Relaxed structures: As2SSe2

In As2SSe2, one As atom in 12 (6-fold site) was replaced by Si, Cd or Sb. All runs used one cell of 30 atoms, in which the atoms and the lattice relaxed.

As2SSe2 (C2/m), relaxed in r2SCAN+D3(BJ):
{"group": "C2/m", "cell": {"a": 13.729, "b": 3.667, "c": 9.454, "beta": 95.94}, "sites": [["As", "4i", 0.1071, 0, 0.4216], ["As", "4i", 0.2061, 0.5, 0.1309], ["S", "4i", 0.1434, 0, 0.9559], ["Se", "4i", 0.0238, 0.5, 0.2792], ["Se", "4i", 0.2335, 0.5, 0.6702]]}

As2SSe2 (C2/m), relaxed in r2SCAN+D4:
{"group": "C2/m", "cell": {"a": 13.854, "b": 3.668, "c": 9.495, "beta": 95.92}, "sites": [["As", "4i", 0.1075, 0, 0.421], ["As", "4i", 0.2058, 0.5, 0.1302], ["S", "4i", 0.1448, 0, 0.9544], ["Se", "4i", 0.0242, 0.5, 0.2803], ["Se", "4i", 0.2349, 0.5, 0.6715]]}

Si substituting for As (6-fold site) in As2SSe2 (C2/m), 1 in 12, relaxed in r2SCAN+D3(BJ) (doubtful):
30
Lattice="6.7882 -5.5416 0.0615 -6.7882 -5.5416 -0.0615 0.8692 0 -9.3173" pbc="T T T"
S -1.082 -7.187 -9.126
S -1.082 -3.896 -9.126
S 5.711 -5.542 -8.922
As -3.238 -7.342 -8.167
As -3.238 -3.741 -8.167
As 3.591 -5.542 -8.046
Se 0.966 -9.207 -6.785
Se 0.966 -1.876 -6.785
Se 0.977 -5.542 -6.625
Se -2.612 -5.542 -6.263
Se 4.258 -7.414 -6.213
Se 4.258 -3.67 -6.213
As -4.91 -5.542 -5.506
As 1.975 -7.424 -5.378
As 1.975 -3.659 -5.378
As -1.058 -7.386 -3.881
As 5.715 -5.542 -3.907
As -1.058 -3.697 -3.881
Se -3.312 -7.262 -2.992
Se 3.423 -5.542 -3.036
Se -3.312 -3.821 -2.992
Se -0.106 -9.259 -2.609
Se -0.106 -1.824 -2.609
Se -0.3 -5.542 -2.364
As 4.082 -7.386 -1.223
Si -2.67 -5.542 -1.226
As 4.082 -3.697 -1.223
S -4.781 -5.542 -0.454
S 1.962 -7.398 -0.33
S 1.962 -3.686 -0.33

Si substituting for As (6-fold site) in As2SSe2 (C2/m), 1 in 12, relaxed in rVV10:
30
Lattice="6.7443 -5.6679 -0.0701 -6.7443 -5.6679 0.0701 1.0456 0 -9.4735" pbc="T T T"
S -0.842 -7.36 -9.23
S 5.908 -5.668 -9.161
S -0.842 -3.975 -9.23
As -3.057 -7.514 -8.237
As 3.759 -5.668 -8.214
As -3.057 -3.822 -8.237
Se 1.074 -9.42 -6.948
Se 1.074 -1.916 -6.948
Se 1.078 -5.668 -6.777
Se 4.433 -7.579 -6.326
Se 4.433 -3.757 -6.326
Se -2.383 -5.668 -6.239
As 2.084 -7.59 -5.456
As -4.747 -5.668 -5.471
As 2.084 -3.746 -5.456
As 5.701 -5.668 -4.105
As -1.012 -7.534 -3.955
As -1.012 -3.802 -3.955
Se 3.345 -5.668 -3.173
Se -3.334 -7.45 -3.035
Se -3.334 -3.886 -3.035
Se -0.031 -9.465 -2.623
Se -0.031 -1.871 -2.623
Se -0.177 -5.668 -2.384
As 4.077 -7.577 -1.333
As 4.077 -3.758 -1.333
Si -2.617 -5.668 -1.175
S 1.906 -7.591 -0.37
S -4.78 -5.668 -0.379
S 1.906 -3.745 -0.37

Si substituting for As (6-fold site) in As2SSe2 (C2/m), 1 in 12, relaxed in r2SCAN+D4:
30
Lattice="6.8553 -5.5484 0.0716 -6.8553 -5.5484 -0.0716 0.8643 0 -9.36" pbc="T T T"
S -1.125 -7.194 -9.167
S -1.125 -3.903 -9.167
S 5.739 -5.548 -8.952
As -3.282 -7.35 -8.216
As -3.282 -3.747 -8.216
As 3.62 -5.548 -8.074
Se 0.98 -9.214 -6.813
Se 0.98 -1.883 -6.813
Se 0.997 -5.548 -6.654
Se -2.664 -5.548 -6.306
Se 4.28 -7.423 -6.249
Se 4.28 -3.673 -6.249
As -4.96 -5.548 -5.55
As 1.997 -7.436 -5.413
As 1.997 -3.661 -5.413
As -1.083 -7.391 -3.885
As 5.757 -5.548 -3.914
As -1.083 -3.706 -3.885
Se -3.337 -7.271 -2.999
Se 3.468 -5.548 -3.034
Se -3.337 -3.826 -2.999
Se -0.123 -9.273 -2.635
Se -0.123 -1.824 -2.635
Se -0.326 -5.548 -2.365
As 4.118 -7.393 -1.218
Si -2.702 -5.548 -1.229
As 4.118 -3.704 -1.218
S -4.815 -5.548 -0.464
S 1.999 -7.409 -0.334
S 1.999 -3.688 -0.334

Cd substituting for As (6-fold site) in As2SSe2 (C2/m), 1 in 12, relaxed in r2SCAN+D3(BJ):
30
Lattice="6.817 -5.4711 -0.0451 -6.817 -5.4711 0.0451 1.0222 0 -9.4917" pbc="T T T"
S 5.824 -5.471 -9.06
S -0.973 -7.358 -9.039
S -0.973 -3.584 -9.039
As -3.174 -7.227 -8.317
As -3.174 -3.716 -8.317
As 3.723 -5.471 -8.144
Se 1.071 -9.131 -6.818
Se 1.04 -5.471 -6.839
Se 1.071 -1.811 -6.818
Se 4.315 -7.253 -6.379
Se -2.456 -5.471 -6.353
Se 4.315 -3.689 -6.379
As 2.052 -7.288 -5.487
As 2.052 -3.654 -5.487
As -4.7 -5.471 -5.437
As -0.989 -7.343 -4.04
As 5.72 -5.471 -4.013
As -0.989 -3.599 -4.04
Se -3.241 -7.356 -3.203
Se -3.241 -3.586 -3.203
Se 3.465 -5.471 -3.104
Se -0.039 -5.471 -2.681
Se -0.021 -9.144 -2.644
Se -0.021 -1.798 -2.644
Cd -2.501 -5.471 -1.288
As 4.121 -7.309 -1.221
As 4.121 -3.633 -1.221
S 1.962 -7.386 -0.472
S 1.962 -3.557 -0.472
S -4.993 -5.471 -0.217

Cd substituting for As (6-fold site) in As2SSe2 (C2/m), 1 in 12, relaxed in rVV10:
30
Lattice="6.6652 -5.6654 -0.1764 -6.6652 -5.6654 0.1764 1.1811 0 -9.6702" pbc="T T T"
S 5.955 -5.665 -9.378
S -0.701 -7.639 -9.215
S -0.701 -3.692 -9.215
As -2.943 -7.491 -8.367
As 3.778 -5.665 -8.38
As -2.943 -3.84 -8.367
Se 1.133 -5.665 -7.052
Se 1.143 -9.456 -7.004
Se 1.143 -1.875 -7.004
Se 4.459 -7.52 -6.528
Se 4.459 -3.81 -6.528
Se -2.16 -5.665 -6.383
As 2.132 -7.55 -5.62
As 2.132 -3.781 -5.62
As -4.475 -5.665 -5.438
As 5.668 -5.665 -4.205
As -0.894 -7.596 -4.074
As -0.894 -3.735 -4.074
Se 3.346 -5.665 -3.318
Se -3.222 -7.593 -3.24
Se -3.222 -3.738 -3.24
Se 0.039 -5.665 -2.653
Se 0.067 -9.464 -2.63
Se 0.067 -1.867 -2.63
As 4.047 -7.562 -1.308
Cd -2.466 -5.665 -1.257
As 4.047 -3.769 -1.308
S 1.834 -7.601 -0.452
S 1.834 -3.73 -0.452
S -4.946 -5.665 -0.112

Cd substituting for As (6-fold site) in As2SSe2 (C2/m), 1 in 12, relaxed in r2SCAN+D4:
30
Lattice="6.8839 -5.4733 -0.0392 -6.8839 -5.4733 0.0392 1.0235 0 -9.5521" pbc="T T T"
S -1.013 -7.352 -9.089
S 5.851 -5.473 -9.102
S -1.013 -3.595 -9.089
As -3.211 -7.226 -8.39
As -3.211 -3.721 -8.39
As 3.751 -5.473 -8.192
Se 1.076 -9.136 -6.854
Se 1.044 -5.473 -6.873
Se 1.076 -1.811 -6.854
Se 4.326 -7.255 -6.427
Se -2.508 -5.473 -6.407
Se 4.326 -3.692 -6.427
As 2.064 -7.293 -5.534
As -4.752 -5.473 -5.49
As 2.064 -3.654 -5.534
As -1.002 -7.346 -4.056
As -1.002 -3.601 -4.056
As 5.772 -5.473 -4.012
Se -3.25 -7.363 -3.215
Se -3.25 -3.584 -3.215
Se 3.519 -5.473 -3.094
Se -0.024 -9.148 -2.666
Se -0.047 -5.473 -2.699
Se -0.024 -1.799 -2.666
Cd -2.518 -5.473 -1.299
As 4.162 -7.314 -1.219
As 4.162 -3.633 -1.219
S 2.003 -7.398 -0.49
S 2.003 -3.549 -0.49
S -5.021 -5.473 -0.233

Sb substituting for As (6-fold site) in As2SSe2 (C2/m), 1 in 12, relaxed in r2SCAN+D3(BJ):
30
Lattice="6.8946 -5.5314 -0.0472 -6.8946 -5.5314 0.0472 1.0378 0 -9.4889" pbc="T T T"
S 5.869 -5.531 -9.082
S -0.994 -7.465 -8.914
S -0.994 -3.598 -8.914
As -3.172 -7.375 -8.206
As 3.702 -5.531 -8.248
As -3.172 -3.688 -8.206
Se 1.061 -5.531 -6.883
Se 1.073 -9.24 -6.8
Se 1.073 -1.823 -6.8
Se 4.331 -7.341 -6.385
Se 4.331 -3.722 -6.385
Se -2.527 -5.531 -6.339
As 2.057 -7.363 -5.516
As 2.057 -3.7 -5.516
As -4.782 -5.531 -5.414
As -1.055 -7.429 -4.069
As -1.055 -3.634 -4.069
As 5.851 -5.531 -4.013
Se -3.32 -7.436 -3.174
Se -3.32 -3.627 -3.174
Se 3.578 -5.531 -3.089
Se 0.048 -5.531 -2.868
Se -0.022 -9.219 -2.677
Se -0.022 -1.844 -2.677
As 4.182 -7.335 -1.233
Sb -2.558 -5.531 -1.213
As 4.182 -3.727 -1.233
S 2.031 -7.385 -0.458
S 2.031 -3.678 -0.458
S -4.899 -5.531 -0.323

Sb substituting for As (6-fold site) in As2SSe2 (C2/m), 1 in 12, relaxed in rVV10:
30
Lattice="6.7845 -5.7033 -0.1264 -6.7845 -5.7033 0.1264 1.1293 0 -9.615" pbc="T T T"
S 5.975 -5.703 -9.332
S -0.788 -7.71 -9.088
S -0.788 -3.696 -9.088
As 3.724 -5.703 -8.397
As -3.016 -7.609 -8.25
As -3.016 -3.797 -8.25
Se 1.125 -5.703 -7.04
Se 1.124 -9.524 -6.943
Se 1.124 -1.883 -6.943
Se 4.445 -7.579 -6.465
Se 4.445 -3.828 -6.465
Se -2.301 -5.703 -6.361
As 2.103 -7.596 -5.591
As 2.103 -3.811 -5.591
As -4.629 -5.703 -5.414
As -0.992 -7.657 -4.1
As 5.809 -5.703 -4.139
As -0.992 -3.75 -4.1
Se -3.342 -7.666 -3.225
Se 3.464 -5.703 -3.248
Se -3.342 -3.741 -3.225
Se 0.088 -5.703 -2.807
Se 0.022 -9.502 -2.638
Se 0.022 -1.904 -2.638
As 4.122 -7.557 -1.3
As 4.122 -3.85 -1.3
Sb -2.56 -5.703 -1.231
S 1.909 -7.59 -0.424
S 1.909 -3.817 -0.424
S -4.932 -5.703 -0.208

Sb substituting for As (6-fold site) in As2SSe2 (C2/m), 1 in 12, relaxed in r2SCAN+D4:
30
Lattice="6.9703 -5.5322 -0.0491 -6.9703 -5.5322 0.0491 1.0514 0 -9.529" pbc="T T T"
S 5.909 -5.532 -9.094
S -1.028 -7.463 -8.925
S -1.028 -3.601 -8.925
As -3.21 -7.374 -8.251
As 3.743 -5.532 -8.287
As -3.21 -3.69 -8.251
Se 1.073 -5.532 -6.9
Se 1.088 -9.241 -6.821
Se 1.088 -1.823 -6.821
Se 4.351 -7.341 -6.424
Se -2.582 -5.532 -6.375
Se 4.351 -3.724 -6.424
As 2.082 -7.364 -5.546
As 2.082 -3.701 -5.546
As -4.834 -5.532 -5.444
As -1.071 -7.43 -4.084
As -1.071 -3.635 -4.084
As 5.906 -5.532 -4.028
Se -3.326 -7.436 -3.167
Se -3.326 -3.629 -3.167
Se 3.639 -5.532 -3.082
Se 0.046 -5.532 -2.899
Se -0.024 -9.222 -2.707
Se -0.024 -1.842 -2.707
As 4.234 -7.337 -1.229
Sb -2.566 -5.532 -1.203
As 4.234 -3.727 -1.229
S 2.081 -7.391 -0.482
S 2.081 -3.674 -0.482
S -4.916 -5.532 -0.347
